Relaxed surfaces of Ti2WIn (Fm-3m)

Miller indices refer to the conventional cell with roughly a = 6.5 Å. A slab's termination, or an adsorbate's site, needn't be the most stable one. Unless it was free, the lattice is the bulk crystal's, which may come from another functional.

A (100) slab (3 In, 6 Ti and 3 W atoms), relaxed in r2SCAN with the first 4 atoms held:
12
Lattice="4.5902 0 0 0 4.5902 0 0 0 22.8544" pbc="T T F"
Ti 2.295 0 10.616
Ti 0 2.295 10.616
W 0 0 12.239
In 2.295 2.295 12.239
Ti 2.295 0 7.436
Ti 0 2.295 7.436
W 2.295 2.295 8.893
In 0 0 9.029
Ti 2.295 0 13.951
Ti 0 2.295 13.951
W 2.295 2.295 15.34
In 0 0 15.632

A (100) slab (3 In, 6 Ti and 3 W atoms), relaxed in r2SCAN with the first 6 atoms held:
12
Lattice="4.5902 0 0 0 4.5902 0 0 0 22.8544" pbc="T T F"
Ti 2.295 0 6.186
Ti 0 2.295 6.186
W 2.295 2.295 7.643
In 0 0 7.779
Ti 2.295 0 9.366
Ti 0 2.295 9.366
W 0 0 10.895
In 2.295 2.295 11.027
Ti 2.295 0 12.679
Ti 0 2.295 12.679
W 2.295 2.295 14.058
In 0 0 14.359

A (100) slab (3 In, 6 Ti and 3 W atoms), relaxed in r2SCAN with the first 6 atoms held:
12
Lattice="4.5902 0 0 0 4.5902 0 0 0 22.8544" pbc="T T F"
In 0 0 5.972
W 2.295 2.295 6.264
Ti 2.295 0 7.654
Ti 0 2.295 7.654
W 0 0 9.366
In 2.295 2.295 9.366
Ti 2.295 0 10.946
Ti 0 2.295 10.946
In 0 0 12.536
W 2.295 2.295 12.676
Ti 2.295 0 14.129
Ti 0 2.295 14.129

A (100) slab with F added as an adsorbate (1 F, 6 In, 12 Ti and 6 W atoms), relaxed in r2SCAN with the first 12 atoms held:
25
Lattice="4.5902 4.5902 0 -4.5902 4.5902 0 0 0 22.8544" pbc="T T F"
In 0 0 5.972
In 0 4.59 5.972
W -2.295 2.295 6.264
W 2.295 2.295 6.264
Ti 0 2.295 7.654
Ti -2.295 4.59 7.654
Ti 2.295 4.59 7.654
Ti 0 6.885 7.654
W 0 0 9.366
In -2.295 2.295 9.366
In 2.295 2.295 9.366
W 0 4.59 9.366
Ti 0.004 2.31 10.927
Ti 2.28 4.586 10.927
Ti -2.276 4.607 10.969
Ti -0.017 6.866 10.969
In -0.031 0.031 12.523
In 0.074 4.516 12.589
W -2.321 2.321 12.655
W 2.26 2.33 12.682
Ti -2.286 4.664 14.038
Ti -0.074 6.876 14.038
Ti -0.189 2.241 14.274
Ti 2.349 4.779 14.274
F -1.016 1.016 15.642

A (100) slab with F added as an adsorbate (1 F, 6 In, 12 Ti and 6 W atoms), relaxed in r2SCAN with the first 12 atoms held:
25
Lattice="4.5902 4.5902 0 -4.5902 4.5902 0 0 0 22.8544" pbc="T T F"
In 0 0 5.972
In 0 4.59 5.972
W -2.295 2.295 6.264
W 2.295 2.295 6.264
Ti 0 2.295 7.654
Ti -2.295 4.59 7.654
Ti 2.295 4.59 7.654
Ti 0 6.885 7.654
W 0 0 9.366
In -2.295 2.295 9.366
In 2.295 2.295 9.366
W 0 4.59 9.366
Ti 0 2.3 10.906
Ti -2.29 4.59 10.958
Ti 2.29 4.59 10.958
Ti 0 6.88 10.967
In 0 0.066 12.536
In 0 4.527 12.566
W -2.285 6.882 12.678
W 2.285 6.882 12.678
Ti 0 6.897 14.046
Ti -2.306 4.582 14.11
Ti 2.306 4.582 14.11
Ti 0 2.287 14.332
F 0 2.403 16.133
